Relaxed crystal structures

Ta8Al (I4/mmm), relaxed in r2SCAN:
{"group": "I4/mmm", "cell": {"a": 9.693, "c": 3.415}, "sites": [["Ta", "8h", 0.3343, 0.3343, 0], ["Ta", "8i", 0.331, 0, 0], ["Al", "2a", 0, 0, 0]]}

Ta8Al (R-3), relaxed in r2SCAN:
{"group": "R-3", "cell": {"a": 8.082, "c": 8.513}, "sites": [["Al", "3a", 0, 0, 0], ["Ta", "6c", 0, 0, 0.3331], ["Ta", "18f", 0.3358, -0.0009, 0.1148]]}

Ta7Al (Pm-3), relaxed in r2SCAN:
{"group": "Pm-3", "cell": {"a": 5.227}, "sites": [["Al", "1a", 0, 0, 0], ["Ta", "1b", 0.5, 0.5, 0.5], ["Ta", "6f", 0.2515, 0, 0.5]]}

Ta8Al (I4/mmm), relaxed in PBEsol:
{"group": "I4/mmm", "cell": {"a": 9.667, "c": 3.366}, "sites": [["Ta", "8h", 0.3336, 0.3336, 0], ["Ta", "8i", 0.3314, 0, 0], ["Al", "2a", 0, 0, 0]]}
